Relaxed structures: Fm-3m Al(111) on P6/mmm HfB2(0001)

9 cells of Al(111) on 7 of HfB2(0001), with [1-10] along [5-4-10]; the film is strained by −1.8% and −1.8% in the plane and +1.6% along its normal. The learned potential PET-MAD placed the film on the substrate, for up to three pairs of terminations. DFT then relaxed up to 6 Å on each side of the interface, with the rest of the substrate held and the rest of the film rigid, and the same atoms of each slab alone.

The interface (Al54B56Hf28), relaxed in r2SCAN+rVV10:
138
Lattice="-1.5664 8.1392 0 -6.2656 -5.4261 0 0 0 40.32" pbc="T T F"
B -6.262 -3.62 7.135
B -6.264 -1.812 7.135
B -3.131 -1.812 7.135
B -4.695 -0.907 7.135
B -1.563 -0.907 7.135
B -4.698 0.901 7.135
B -1.565 0.901 7.135
B -6.262 1.806 7.135
B -3.129 1.806 7.135
B -6.264 3.614 7.135
B -3.131 3.614 7.135
B -4.695 4.519 7.135
B -1.563 4.519 7.135
B -1.565 6.327 7.135
Hf -4.7 -2.715 8.739
Hf -6.266 -0.002 8.739
Hf -3.133 -0.002 8.739
Hf -4.7 2.711 8.739
Hf -1.567 2.711 8.739
Hf -3.133 5.424 8.739
Hf -1.567 8.137 8.739
B -6.265 -3.62 10.487
B -6.265 -1.811 10.487
B -3.132 -1.81 10.487
B -4.699 -0.906 10.487
B -1.566 -0.906 10.487
B -4.699 0.902 10.487
B -1.566 0.902 10.487
B -6.265 1.806 10.487
B -3.133 1.806 10.487
B -6.265 3.616 10.487
B -3.132 3.616 10.487
B -4.699 4.52 10.487
B -1.566 4.52 10.487
B -1.566 6.329 10.487
Hf -4.699 -2.713 12.208
Hf -6.265 0 12.208
Hf -3.133 0 12.208
Hf 0 0 12.208
Hf -4.699 2.713 12.208
Hf -1.566 2.713 12.208
Hf -3.133 5.426 12.208
B -6.265 -3.617 13.945
B -6.265 -1.809 13.945
B -3.133 -1.809 13.945
B -4.699 -0.904 13.945
B -1.566 -0.904 13.945
B -4.699 0.904 13.945
B -1.566 0.904 13.945
B -6.265 1.809 13.945
B -3.133 1.809 13.945
B -6.265 3.617 13.945
B -3.133 3.617 13.945
B -4.699 4.522 13.945
B -1.566 4.522 13.945
B -1.566 6.33 13.945
Hf -4.702 -2.714 15.674
Hf -6.266 0.006 15.674
Hf -3.129 0.001 15.674
Hf 0 0.002 15.678
Hf -4.703 2.716 15.675
Hf -1.566 2.713 15.674
Hf -3.13 5.43 15.674
B -6.27 -3.62 17.43
B -6.27 -1.808 17.412
B -3.129 -1.808 17.413
B -4.7 -0.901 17.393
B -1.557 -0.902 17.428
B -4.7 0.914 17.415
B -1.561 0.9 17.43
B -6.269 1.822 17.433
B -3.133 1.81 17.413
B -6.274 3.621 17.435
B -3.134 3.623 17.398
B -4.705 4.527 17.414
B -1.563 4.529 17.414
B -1.561 6.341 17.43
Hf -4.721 -2.674 19.105
Hf -6.224 0.001 19.108
Hf -3.15 -0.025 19.099
Hf -1.608 2.72 19.109
Hf -4.673 2.754 19.118
Hf -3.113 5.404 19.111
Hf -0.009 -0.003 19.236
Al -6.548 -2.702 21.541
Al -2.151 -1.522 21.529
Al -4.683 -0.874 21.472
Al -2.51 1.124 21.521
Al -3.119 3.672 21.492
Al -1.244 5.522 21.545
Al -5.358 1.665 21.555
Al -5.64 4.389 21.551
Al -6.258 -5.357 21.996
Al -3.647 -2.072 23.86
Al -6.264 -1.183 23.865
Al -4.185 0.649 23.855
Al -2.088 2.45 23.914
Al -4.69 3.357 23.901
Al -2.617 5.143 23.913
Al -5.722 -3.854 24.005
Al -1.602 -0.269 24.009
Al -6.784 1.509 24.003
Al -5.247 -2.428 26.247
Al -3.159 -0.619 26.247
Al -5.769 0.285 26.247
Al -1.07 1.189 26.247
Al -3.681 2.094 26.247
Al -6.292 2.998 26.247
Al -1.592 3.902 26.247
Al -4.203 4.807 26.247
Al -2.115 6.616 26.247
Al -4.203 -3.634 28.58
Al -2.115 -1.825 28.58
Al -4.725 -0.921 28.58
Al -0.026 -0.016 28.58
Al -2.637 0.888 28.58
Al -5.247 1.792 28.58
Al -0.548 2.697 28.58
Al -3.159 3.601 28.58
Al -1.07 5.41 28.58
Al -5.768 -3.938 30.908
Al -3.679 -2.129 30.908
Al -6.29 -1.225 30.908
Al -1.59 -0.321 30.908
Al -4.201 0.584 30.908
Al -6.812 1.488 30.908
Al -2.113 2.392 30.908
Al -4.723 3.297 30.908
Al -2.635 5.105 30.908
Al -5.251 -2.431 33.251
Al -3.163 -0.623 33.251
Al -5.773 0.282 33.251
Al -1.074 1.186 33.251
Al -3.685 2.09 33.251
Al -6.296 2.995 33.251
Al -1.596 3.899 33.251
Al -4.207 4.803 33.251
Al -2.118 6.612 33.251

The strained slab of Fm-3m Al(111) alone (Al54), relaxed in r2SCAN+rVV10:
54
Lattice="-1.5664 8.1392 0 -6.2656 -5.4261 0 0 0 25.6" pbc="T T F"
Al -6.245 -5.273 6.936
Al -4.156 -3.464 6.936
Al -6.767 -2.56 6.936
Al -2.068 -1.655 6.936
Al -4.678 -0.751 6.936
Al -7.289 0.153 6.936
Al -2.59 1.058 6.936
Al -5.2 1.962 6.936
Al -3.112 3.771 6.936
Al -5.737 -3.8 9.309
Al -3.648 -1.992 9.309
Al -6.259 -1.087 9.309
Al -1.56 -0.183 9.309
Al -4.17 0.721 9.309
Al -6.781 1.626 9.309
Al -2.082 2.53 9.309
Al -4.692 3.434 9.309
Al -2.604 5.243 9.309
Al -5.227 -2.322 11.634
Al -3.138 -0.513 11.634
Al -5.749 0.391 11.634
Al -1.05 1.296 11.634
Al -3.66 2.2 11.634
Al -6.271 3.104 11.634
Al -1.572 4.009 11.634
Al -4.182 4.913 11.634
Al -2.094 6.722 11.634
Al -6.271 -5.336 13.966
Al -4.182 -3.527 13.966
Al -6.793 -2.623 13.966
Al -2.094 -1.719 13.966
Al -4.705 -0.815 13.966
Al -7.315 0.09 13.966
Al -2.616 0.994 13.966
Al -5.227 1.899 13.966
Al -3.138 3.707 13.966
Al -5.747 -3.832 16.294
Al -3.658 -2.023 16.294
Al -6.269 -1.119 16.294
Al -1.57 -0.215 16.294
Al -4.181 0.69 16.294
Al -6.791 1.594 16.294
Al -2.092 2.499 16.294
Al -4.703 3.403 16.294
Al -2.614 5.212 16.294
Al -5.231 -2.325 18.637
Al -3.142 -0.517 18.637
Al -5.753 0.388 18.637
Al -1.054 1.292 18.637
Al -3.664 2.196 18.637
Al -6.275 3.101 18.637
Al -1.576 4.005 18.637
Al -4.186 4.91 18.637
Al -2.098 6.718 18.637

The interface (Al54B56Hf28), relaxed in r2SCAN+rVV10:
138
Lattice="-1.5664 8.1392 0 -6.2656 -5.4261 0 0 0 40.32" pbc="T T F"
Hf -4.701 -2.712 7.329
Hf -6.267 0.001 7.329
Hf -3.134 0.001 7.329
Hf -0.002 0.001 7.329
Hf -4.701 2.714 7.329
Hf -1.568 2.714 7.329
Hf -3.134 5.427 7.329
B -6.268 -3.619 9.043
B -6.268 -1.81 9.044
B -3.135 -1.81 9.044
B -4.702 -0.906 9.043
B -1.569 -0.906 9.043
B -4.702 0.903 9.044
B -1.569 0.903 9.044
B -6.268 1.807 9.043
B -3.135 1.807 9.043
B -6.268 3.616 9.044
B -3.135 3.616 9.044
B -4.702 4.52 9.043
B -1.569 4.52 9.043
B -1.569 6.329 9.044
Hf -4.701 -2.713 10.75
Hf -6.267 0 10.75
Hf -3.134 0 10.75
Hf -0.001 0 10.75
Hf -4.701 2.713 10.75
Hf -1.568 2.713 10.75
Hf -3.134 5.426 10.75
B -6.265 -3.617 12.484
B -6.265 -1.809 12.484
B -3.133 -1.809 12.484
B -4.699 -0.904 12.484
B -1.566 -0.904 12.484
B -4.699 0.904 12.484
B -1.566 0.904 12.484
B -6.265 1.809 12.484
B -3.133 1.809 12.484
B -6.265 3.617 12.484
B -3.133 3.617 12.484
B -4.699 4.522 12.484
B -1.566 4.522 12.484
B -1.566 6.33 12.484
Hf -4.699 -2.713 14.222
Hf -6.265 0 14.222
Hf -3.133 0 14.222
Hf 0 0 14.222
Hf -4.699 2.713 14.222
Hf -1.566 2.713 14.222
Hf -3.133 5.426 14.222
B -4.701 -0.904 15.949
B -1.57 -0.903 15.948
B -4.701 0.904 15.949
B -6.269 3.617 15.943
B -1.568 4.521 15.946
B -6.267 -3.619 15.953
B -6.269 -1.808 15.951
B -3.136 -1.806 15.95
B -1.572 0.903 15.953
B -6.266 1.81 15.951
B -3.135 1.808 15.95
B -3.135 3.615 15.952
B -4.704 4.523 15.954
B -1.571 6.331 15.952
Hf -4.699 -2.711 17.677
Hf -6.272 -0.001 17.667
Hf -3.138 0.001 17.686
Hf -0.007 0.004 17.679
Hf -4.711 2.71 17.677
Hf -1.572 2.713 17.676
Hf -3.136 5.424 17.672
B -6.274 3.621 19.317
B -1.57 4.523 19.323
B -6.286 -1.792 19.415
B -3.145 -1.823 19.426
B -4.727 -0.907 19.41
B -1.565 -0.924 19.407
B -4.723 0.922 19.426
B -1.565 0.903 19.435
B -6.283 1.821 19.424
B -3.133 1.82 19.411
B -3.124 3.621 19.422
B -4.711 4.506 19.438
B -1.58 6.317 19.422
B -6.255 -3.615 19.451
Al -3.209 -0.001 21.028
Al -5.341 -1.764 21.503
Al -5.809 0.949 21.505
Al -1.113 1.784 21.513
Al -3.698 2.739 21.486
Al -6.352 3.631 21.484
Al -1.647 4.522 21.498
Al -4.298 5.438 21.529
Al -2.175 7.182 21.52
Al -2.22 -1.207 23.748
Al -4.795 -0.319 23.747
Al -2.735 1.464 23.729
Al -4.286 -3.046 23.808
Al -6.888 -2.137 23.805
Al -0.112 0.583 23.801
Al -5.344 2.386 23.81
Al -3.246 4.189 23.816
Al -1.161 6.011 23.813
Al -5.885 -3.409 26.115
Al -3.797 -1.6 26.115
Al -6.407 -0.696 26.115
Al -1.708 0.208 26.115
Al -4.319 1.113 26.115
Al -6.929 2.017 26.115
Al -2.23 2.922 26.115
Al -4.841 3.826 26.115
Al -2.752 5.635 26.115
Al -5.363 -1.902 28.448
Al -3.274 -0.093 28.448
Al -5.885 0.811 28.448
Al -1.186 1.716 28.448
Al -3.797 2.62 28.448
Al -6.407 3.524 28.448
Al -1.708 4.429 28.448
Al -4.319 5.333 28.448
Al -2.23 7.142 28.448
Al -4.317 -3.11 30.775
Al -2.228 -1.302 30.775
Al -4.839 -0.397 30.775
Al -0.14 0.507 30.775
Al -2.75 1.411 30.775
Al -5.361 2.316 30.775
Al -0.662 3.22 30.775
Al -3.272 4.125 30.775
Al -1.184 5.933 30.775
Al -5.889 -3.412 33.119
Al -3.8 -1.604 33.119
Al -6.411 -0.699 33.119
Al -1.712 0.205 33.119
Al -4.323 1.109 33.119
Al -6.933 2.014 33.119
Al -2.234 2.918 33.119
Al -4.845 3.822 33.119
Al -2.756 5.631 33.119
